Relaxed structures: Cmcm Hf3AlN(021) on Cmcm CrB(010)

2 cells of Hf3AlN(021) on 8 of CrB(010), with [100] along [201]; the film is strained by +0.2% and −2.8% in the plane and +1.1% along its normal. The learned potential PET-MAD placed the film on the substrate, for up to three pairs of terminations. DFT then relaxed up to 6 Å on each side of the interface, with the rest of the substrate held and the rest of the film rigid, and the same atoms of each slab alone.

The interface (12 Al, 48 B, 48 Cr, 36 Hf and 12 N atoms), relaxed in r2SCAN+rVV10:
156
Lattice="2.8986 5.8094 0 -8.6958 5.8094 0 0 0 38.4" pbc="T T F"
Cr -3.624 2.903 6.732
Cr -0.726 2.903 6.732
Cr -6.523 5.808 6.732
Cr -3.624 5.808 6.732
Cr -0.726 5.808 6.732
Cr 2.173 5.808 6.732
Cr -6.523 8.712 6.732
Cr -3.624 8.712 6.732
B -5.072 4.355 7.162
B -2.173 4.355 7.162
B 0.725 4.355 7.162
B -7.971 7.259 7.162
B -5.072 7.259 7.162
B -2.173 7.259 7.162
B 0.725 7.259 7.162
B -5.072 10.164 7.162
B -0.725 1.452 8.248
B -6.522 4.357 8.248
B -3.623 4.357 8.248
B -0.725 4.357 8.248
B 2.174 4.357 8.248
B -6.522 7.261 8.248
B -3.623 7.261 8.248
B -0.725 7.261 8.248
Cr -2.173 2.907 8.894
Cr 0.726 2.907 8.894
Cr -7.97 5.811 8.894
Cr -5.072 5.811 8.894
Cr -2.173 5.811 8.894
Cr 0.726 5.811 8.894
Cr -5.072 8.716 8.894
Cr -2.173 8.716 8.894
Cr -0.724 1.453 10.497
Cr -6.521 4.357 10.497
Cr -3.622 4.357 10.497
Cr -0.724 4.357 10.497
Cr 2.175 4.358 10.497
Cr -6.521 7.262 10.497
Cr -3.622 7.262 10.497
Cr -0.724 7.262 10.497
B -2.174 2.905 11.12
B 0.725 2.905 11.12
B -7.971 5.809 11.12
B -5.073 5.809 11.12
B -2.174 5.809 11.12
B 0.725 5.809 11.12
B -5.073 8.714 11.12
B -2.174 8.714 11.12
B -3.623 2.905 12.137
B -0.725 2.905 12.137
B -6.522 5.809 12.137
B -3.623 5.809 12.137
B -0.725 5.809 12.137
B 2.174 5.809 12.137
B -6.522 8.714 12.137
B -3.623 8.714 12.137
Cr -2.175 1.454 12.767
Cr -5.076 4.356 12.767
Cr -2.169 4.357 12.766
Cr 0.73 4.358 12.768
Cr -7.97 7.261 12.769
Cr -5.076 7.262 12.765
Cr -2.176 7.263 12.766
Cr -5.072 10.166 12.766
Cr -3.62 2.908 14.379
Cr -0.72 2.909 14.385
Cr -6.525 5.806 14.375
Cr -3.634 5.806 14.377
Cr -0.72 5.817 14.378
Cr 2.193 5.818 14.387
Cr -6.521 8.713 14.376
Cr -3.634 8.708 14.372
B -2.16 1.462 15.034
B 0.726 1.456 15.046
B -5.073 4.345 15.026
B -2.179 4.365 15.03
B 0.735 4.366 15.032
B -5.073 7.249 15.027
B -2.184 7.263 15.027
B -5.078 10.166 15.037
B -6.524 7.258 16.045
B -0.732 7.274 16.041
B -3.631 10.151 16.023
B -0.718 1.464 16.093
B -3.627 4.357 16.08
B -0.712 4.375 16.051
B -3.641 7.249 16.081
B -6.501 10.167 16.075
Cr -2.175 2.929 16.625
Cr 0.741 2.926 16.63
Cr -5.074 5.778 16.605
Cr -2.179 5.836 16.612
Cr 0.756 5.805 16.617
Cr -5.086 8.685 16.608
Cr -2.213 8.705 16.612
Cr -7.957 5.816 16.655
Al -6.137 7.04 18.423
Al -4.005 10.01 18.372
Hf -0.193 7.264 18.523
Hf -1.212 4.478 18.576
Hf 1.852 4.486 18.631
Hf -0.141 1.706 18.75
Hf -4.22 4.253 18.764
Hf -3.215 7.216 18.823
N -2.803 5.221 20.069
N -1.447 8.138 20.058
Hf -7.289 5.539 20.878
Hf -5.798 8.403 20.904
Al 0.255 3.723 21.037
Hf -2.578 3.244 21.103
Hf -1.198 6.206 21.137
Al 1.603 6.489 21.068
Hf -4.249 5.872 21.606
Hf -2.797 8.812 21.585
N -6.203 6.764 22.329
N -4.745 9.672 22.331
Hf 0.556 1.812 23.119
Hf 2.033 4.692 23.165
Al -3.896 3.905 23.562
Al -2.453 6.824 23.575
Hf -1.099 4.388 23.72
Hf 0.35 7.293 23.72
Hf -6.5 5.081 23.797
Hf -5.051 7.985 23.797
N -0.841 2.474 24.766
N 0.609 5.378 24.766
Hf -3.873 5.671 25.734
Hf -2.424 8.576 25.734
Hf -0.579 0.559 25.808
Hf 0.871 3.464 25.808
Al -6.467 6.854 26.001
Al -5.017 9.759 26.001
Hf -2.268 3.136 26.377
Hf -0.819 6.041 26.377
N -4.168 3.997 27.187
N -2.719 6.902 27.187
Hf -6.082 4.879 27.926
Hf -4.633 7.783 27.926
Al -0.437 4.103 28.369
Al 1.012 7.007 28.369
Hf -7.773 7.469 28.542
Hf -6.323 10.373 28.542
Hf -3.058 5.245 28.628
Hf -1.608 8.15 28.628
N -7.467 5.522 29.513
N -6.018 8.427 29.513
Hf -5.753 6.497 30.544
Hf -4.304 9.402 30.544
Hf -1.73 2.974 30.746
Hf -0.28 5.878 30.746
Al -4.419 4.043 30.936
Al -2.97 6.948 30.936
Hf -0.089 0.357 31.227
Hf 1.36 3.261 31.227
N -0.384 4.121 31.737
N 1.065 7.026 31.737

The strained slab of Cmcm Hf3AlN(021) alone (12 Al, 36 Hf and 12 N atoms), relaxed in r2SCAN+rVV10:
60
Lattice="2.8986 5.8094 0 -8.6958 5.8094 0 0 0 26.88" pbc="T T F"
Hf -1.365 4.502 6.778
Hf 0.084 7.407 6.778
Al -5.783 6.654 7.009
Al -4.334 9.558 7.009
Hf -4.434 4.199 7.318
Hf -2.985 7.103 7.318
Hf 0.162 1.956 7.368
Hf 1.611 4.861 7.368
N -2.757 5.184 8.347
N -1.308 8.088 8.347
Hf -7.32 5.517 9.222
Hf -5.871 8.421 9.223
Hf -2.551 3.283 9.436
Hf -1.101 6.188 9.436
Al -1.225 0.848 9.51
Al 0.224 3.753 9.51
Hf -4.238 5.875 9.917
Hf -2.789 8.78 9.917
N -6.164 6.747 10.687
N -4.715 9.651 10.687
Hf 0.595 1.811 11.486
Hf 2.044 4.715 11.486
Al -3.891 3.916 11.905
Al -2.442 6.821 11.905
Hf -1.084 4.394 12.075
Hf 0.366 7.298 12.075
Hf -6.485 5.086 12.152
Hf -5.036 7.991 12.152
N -0.825 2.479 13.121
N 0.624 5.384 13.121
Hf -3.858 5.676 14.088
Hf -2.409 8.581 14.088
Hf -0.564 0.565 14.162
Hf 0.886 3.469 14.162
Al -6.451 6.86 14.355
Al -5.002 9.764 14.355
Hf -2.253 3.142 14.731
Hf -0.803 6.046 14.731
N -4.153 4.003 15.541
N -2.704 6.908 15.541
Hf -6.067 4.884 16.28
Hf -4.617 7.789 16.28
Al -0.422 4.108 16.723
Al 1.027 7.013 16.723
Hf -7.757 7.474 16.897
Hf -6.308 10.379 16.897
Hf -3.042 5.251 16.982
Hf -1.593 8.156 16.982
N -7.452 5.528 17.867
N -6.003 8.432 17.867
Hf -5.738 6.503 18.899
Hf -4.288 9.407 18.899
Hf -1.714 2.979 19.1
Hf -0.265 5.884 19.1
Al -4.404 4.049 19.29
Al -2.954 6.953 19.29
Hf -0.074 0.362 19.581
Hf 1.375 3.267 19.581
N -1.818 1.222 20.091
N -0.369 4.126 20.091

The interface (12 Al, 48 B, 48 Cr, 36 Hf and 12 N atoms), relaxed in r2SCAN+rVV10:
156
Lattice="2.8986 5.8094 0 -8.6958 5.8094 0 0 0 38.4" pbc="T T F"
B -3.621 2.904 6.558
B -0.722 2.905 6.558
B -6.52 5.809 6.558
B -3.621 5.809 6.558
B -0.722 5.809 6.558
B 2.176 5.809 6.558
B -6.52 8.714 6.558
B -3.621 8.714 6.558
Cr -2.172 1.452 6.91
Cr -5.07 4.357 6.91
Cr -2.172 4.357 6.91
Cr 0.727 4.357 6.91
Cr -7.969 7.262 6.91
Cr -5.07 7.262 6.91
Cr -2.172 7.262 6.91
Cr -5.07 10.166 6.91
Cr -3.623 2.903 8.635
Cr -0.725 2.903 8.635
Cr -6.522 5.808 8.635
Cr -3.623 5.808 8.635
Cr -0.725 5.808 8.635
Cr 2.174 5.808 8.635
Cr -6.522 8.712 8.635
Cr -3.623 8.712 8.635
B 0.724 1.451 9.187
B -5.073 4.356 9.187
B -2.174 4.356 9.187
B 0.724 4.356 9.187
B -5.073 7.26 9.187
B -2.174 7.26 9.187
B 0.724 7.26 9.187
B -5.073 10.165 9.187
B -0.725 1.452 10.244
B -3.624 4.357 10.244
B -0.725 4.357 10.244
B 2.173 4.357 10.244
B -6.522 7.261 10.244
B -3.624 7.261 10.244
B -0.725 7.261 10.244
B -3.624 10.166 10.244
Cr -2.174 2.905 10.862
Cr 0.725 2.905 10.862
Cr -7.971 5.809 10.862
Cr -5.073 5.809 10.862
Cr -2.174 5.809 10.862
Cr 0.725 5.809 10.862
Cr -5.073 8.714 10.862
Cr -2.174 8.714 10.862
Cr -0.719 1.463 12.488
Cr -0.729 4.348 12.484
Cr -6.513 4.357 12.501
Cr -3.636 4.354 12.504
Cr -6.518 7.265 12.493
Cr -3.624 7.267 12.487
Cr -0.732 7.275 12.483
Cr -6.512 10.164 12.487
B -2.178 2.907 13.125
B 0.728 2.904 13.121
B -7.953 5.814 13.115
B -5.077 5.805 13.132
B -2.191 5.807 13.102
B 0.731 5.812 13.086
B -5.067 8.72 13.121
B -2.176 8.725 13.139
B -3.627 5.811 14.139
B -0.729 5.811 14.051
B 2.179 5.813 14.086
B -6.512 8.719 14.146
B -3.631 2.904 14.168
B -0.723 2.904 14.153
B -6.517 5.815 14.169
B -3.626 8.716 14.157
Cr -2.174 1.459 14.749
Cr 0.725 4.351 14.747
Cr -5.071 7.272 14.726
Cr -2.176 7.269 14.742
Cr 0.731 1.463 14.762
Cr -2.183 4.346 14.768
Cr -5.078 4.356 14.815
Cr -5.056 10.174 14.76
Cr -0.72 5.773 16.135
Cr 2.207 5.819 16.214
Cr -3.629 5.785 16.348
Cr -6.519 8.737 16.434
Cr -3.636 2.845 16.52
Cr -0.719 2.942 16.485
Cr -6.55 5.852 16.508
Cr -3.649 8.71 16.477
B -5.063 7.232 16.794
B -2.148 7.166 16.899
B 0.702 1.492 16.961
B -2.189 4.4 17.028
B 0.75 4.429 16.993
B 0.733 7.132 16.956
B -5.111 10.209 16.951
B -5.082 4.318 17.111
Hf -0.719 5.688 18.599
Al -5.165 8.275 18.639
Hf 2.427 5.953 18.718
Hf -2.107 2.772 18.804
Al -6.653 4.757 18.766
Hf 0.889 3.039 18.976
Hf -3.867 5.369 18.967
Hf -2.289 8.294 19.035
N -2.208 6.382 20.14
N -3.617 3.524 20.194
Hf -6.599 6.667 20.973
Hf -5.185 9.589 21.073
Al -0.56 1.907 21.174
Hf -1.887 4.484 21.235
Al 0.955 4.99 21.152
Hf -0.502 7.378 21.255
Hf -5.034 4.154 21.725
Hf -3.578 7.055 21.721
N -6.963 5.049 22.475
N -5.528 7.919 22.465
Hf 1.222 2.998 23.222
Hf 2.713 5.902 23.297
Al -3.227 5.093 23.693
Al -1.782 8.003 23.704
Hf -1.875 2.671 23.851
Hf -0.426 5.576 23.851
Hf -5.827 6.268 23.928
Hf -4.378 9.173 23.928
N -0.167 3.661 24.897
N 1.282 6.566 24.897
Hf 0.094 1.746 25.939
Hf -4.649 3.954 25.864
Hf 1.544 4.651 25.939
Hf -3.2 6.858 25.864
Al -7.243 5.137 26.131
Al -5.793 8.042 26.131
Hf -1.595 4.324 26.508
Hf -0.145 7.228 26.508
N -3.495 5.185 27.317
N -2.046 8.089 27.317
Hf -5.409 6.066 28.056
Hf -3.959 8.971 28.056
Al -1.213 2.385 28.5
Al 0.236 5.29 28.5
Hf -8.549 5.751 28.673
Hf -7.099 8.656 28.673
Hf -3.834 3.528 28.759
Hf -2.384 6.433 28.759
N -6.794 6.709 29.643
N -5.345 9.614 29.643
Hf -6.529 4.78 30.675
Hf -5.08 7.684 30.675
Hf -1.056 4.161 30.876
Hf 0.393 7.066 30.876
Al -3.746 5.231 31.066
Al -2.297 8.135 31.066
Hf 0.584 1.544 31.358
Hf 2.033 4.449 31.358
N -1.16 2.404 31.868
N 0.289 5.308 31.868

The interface (12 Al, 48 B, 48 Cr, 36 Hf and 12 N atoms), relaxed in r2SCAN+rVV10:
156
Lattice="2.8986 5.8094 0 -8.6958 5.8094 0 0 0 38.4" pbc="T T F"
Cr -3.624 2.903 7
Cr -0.726 2.903 7
Cr -6.523 5.808 7
Cr -3.624 5.808 7
Cr -0.726 5.808 7
Cr 2.173 5.808 7
Cr -6.523 8.712 7
Cr -3.624 8.712 7
B -5.072 4.355 7.43
B -2.173 4.355 7.43
B 0.725 4.355 7.43
B -7.971 7.259 7.43
B -5.072 7.259 7.43
B -2.173 7.259 7.43
B 0.725 7.259 7.43
B -5.072 10.164 7.43
B -0.725 1.452 8.515
B -6.522 4.357 8.515
B -3.623 4.357 8.515
B -0.725 4.357 8.515
B 2.174 4.357 8.515
B -6.522 7.261 8.515
B -3.623 7.261 8.515
B -0.725 7.261 8.515
Cr -2.173 2.907 9.161
Cr 0.726 2.907 9.161
Cr -7.97 5.811 9.161
Cr -5.072 5.811 9.161
Cr -2.173 5.811 9.161
Cr 0.726 5.811 9.161
Cr -5.072 8.716 9.161
Cr -2.173 8.716 9.161
Cr -0.724 1.453 10.765
Cr -6.521 4.357 10.765
Cr -3.622 4.357 10.765
Cr -0.724 4.357 10.765
Cr 2.175 4.358 10.765
Cr -6.521 7.262 10.765
Cr -3.622 7.262 10.765
Cr -0.724 7.262 10.765
B -2.174 2.905 11.387
B 0.725 2.905 11.387
B -7.971 5.809 11.387
B -5.073 5.809 11.387
B -2.174 5.809 11.387
B 0.725 5.809 11.387
B -5.073 8.714 11.387
B -2.174 8.714 11.387
B -3.623 2.905 12.404
B -0.725 2.905 12.404
B -6.522 5.809 12.404
B -3.623 5.809 12.404
B -0.725 5.809 12.404
B 2.174 5.809 12.404
B -6.522 8.714 12.404
B -3.623 8.714 12.404
Cr -2.168 1.448 13.03
Cr -5.076 4.358 13.024
Cr -2.177 4.355 13.024
Cr 0.726 4.358 13.041
Cr -7.964 7.261 13.042
Cr -5.075 7.265 13.034
Cr -2.174 7.258 13.025
Cr -5.074 10.17 13.046
Cr -3.631 2.89 14.621
Cr -3.624 5.82 14.627
Cr -0.721 5.802 14.631
Cr -0.713 2.899 14.658
Cr -6.531 5.82 14.656
Cr 2.198 5.809 14.676
Cr -6.517 8.737 14.662
Cr -3.642 8.713 14.655
B 0.721 1.468 15.33
B -5.078 4.338 15.254
B -2.167 4.348 15.267
B 0.736 4.349 15.327
B -2.189 7.249 15.278
B -5.068 7.28 15.307
B 0.732 7.255 15.28
B -5.078 10.184 15.353
B -3.63 4.346 16.238
B -0.74 4.347 16.331
B -0.735 7.239 16.272
B -6.519 7.329 16.281
B -3.632 7.254 16.35
B -3.624 10.133 16.313
B -0.711 1.451 16.363
B -6.504 10.19 16.406
Cr -2.194 2.889 16.848
Cr -5.068 5.768 16.838
Cr -2.195 5.787 16.857
Cr 0.696 5.803 16.854
Cr -5.061 8.723 16.943
Cr -2.171 8.708 16.854
Cr 0.707 2.928 16.953
Cr -7.875 5.869 17.029
N -6.004 6.086 18.453
Al -3.371 4.208 18.58
Al -1.143 7.418 18.674
Hf -1.324 1.438 18.884
Hf -0.515 4.469 18.923
Hf -6.182 4.151 19.004
Hf -3.956 6.964 18.973
N -5.082 8.682 18.982
Hf -6.266 10.35 19.034
Hf -7.09 7.479 19.467
N 1.001 5.444 20.422
N -0.38 2.53 20.462
Hf -2.294 3.32 21.249
Hf -0.811 6.308 21.273
Al -5.21 8.523 21.311
Al -6.87 5.343 21.509
Hf -0.624 0.776 21.79
Hf 0.813 3.721 21.777
Hf -2.461 8.797 21.847
Hf -4.002 5.937 21.864
N -3.675 4.003 22.816
N -2.259 6.878 22.844
Hf -6.691 7.173 23.79
Hf -5.241 10.077 23.79
Hf -1.947 4.965 23.864
Hf -0.498 7.87 23.864
Al -0.588 2.546 24.056
Al 0.861 5.451 24.056
Hf -5.085 4.638 24.433
Hf -3.636 7.543 24.433
N -6.999 5.518 25.231
N -5.55 8.423 25.231
Hf -0.214 0.591 26.027
Hf 1.236 3.496 26.027
Al -3.259 5.587 26.4
Al -1.81 8.492 26.4
Hf -1.897 3.169 26.593
Hf -0.448 6.073 26.593
Hf -5.84 6.757 26.659
Hf -4.39 9.662 26.659
N -1.639 1.253 27.63
N -0.19 4.157 27.63
Hf -4.681 4.456 28.593
Hf -3.232 7.36 28.593
Hf 0.058 2.253 28.734
Hf 1.507 5.158 28.734
Al -7.293 5.647 28.806
Al -5.844 8.551 28.806
Hf -1.629 4.827 29.215
Hf -0.179 7.731 29.215
N -3.521 5.689 30.008
N -2.072 8.594 30.008
Hf -5.449 6.581 30.794
Hf -4 9.486 30.794
Hf 0.121 0.417 31.335
Al -1.295 2.891 31.328
Hf 1.57 3.321 31.335
Al 0.154 5.795 31.328
Hf -3.909 4.07 31.462
Hf -2.459 6.975 31.462

The strained slab of Cmcm Hf3AlN(021) alone (12 Al, 36 Hf and 12 N atoms), relaxed in r2SCAN+rVV10:
60
Lattice="2.8986 5.8094 0 -8.6958 5.8094 0 0 0 26.88" pbc="T T F"
N -5.613 6.706 6.893
N -4.164 9.611 6.893
Hf -5.406 4.785 7.469
Hf -3.957 7.69 7.469
Hf -1.392 1.176 7.604
Hf 0.058 4.08 7.604
Al -2.519 5.21 7.724
Al -1.07 8.114 7.724
Hf -7.084 7.365 8.106
Hf -5.634 10.27 8.106
N -0.326 2.456 8.996
N 1.124 5.361 8.996
Hf -2.217 3.316 9.816
Hf -0.768 6.221 9.816
Al -6.705 5.412 10.128
Al -5.256 8.317 10.128
Hf -3.877 5.887 10.33
Hf -2.428 8.792 10.33
Hf -0.615 0.777 10.428
Hf 0.834 3.682 10.428
N -3.645 3.982 11.388
N -2.196 6.887 11.388
Hf -1.926 4.968 12.429
Hf -6.67 7.175 12.354
Hf -0.477 7.872 12.429
Hf -5.221 10.08 12.354
Al -0.568 2.549 12.621
Al 0.882 5.454 12.621
Hf -5.065 4.641 12.998
Hf -3.616 7.545 12.998
N -6.979 5.521 13.796
N -5.529 8.425 13.796
Hf -0.193 0.594 14.592
Hf 1.256 3.498 14.592
Al -3.239 5.59 14.965
Al -1.789 8.495 14.965
Hf -1.877 3.171 15.158
Hf -0.428 6.076 15.158
Hf -5.819 6.76 15.224
Hf -4.37 9.664 15.224
N -1.619 1.255 16.195
N -0.17 4.16 16.195
Hf -4.661 4.458 17.158
Hf -3.211 7.363 17.158
Hf 0.078 2.256 17.299
Hf 1.527 5.161 17.299
Al -7.273 5.649 17.371
Al -5.824 8.554 17.371
Hf -1.608 4.829 17.78
Hf -0.159 7.734 17.78
N -3.501 5.692 18.573
N -2.052 8.597 18.573
Hf -5.429 6.584 19.359
Hf -3.979 9.489 19.359
Hf 0.141 0.419 19.9
Al -1.275 2.893 19.892
Hf 1.591 3.324 19.9
Al 0.174 5.798 19.892
Hf -3.888 4.073 20.027
Hf -2.439 6.977 20.027
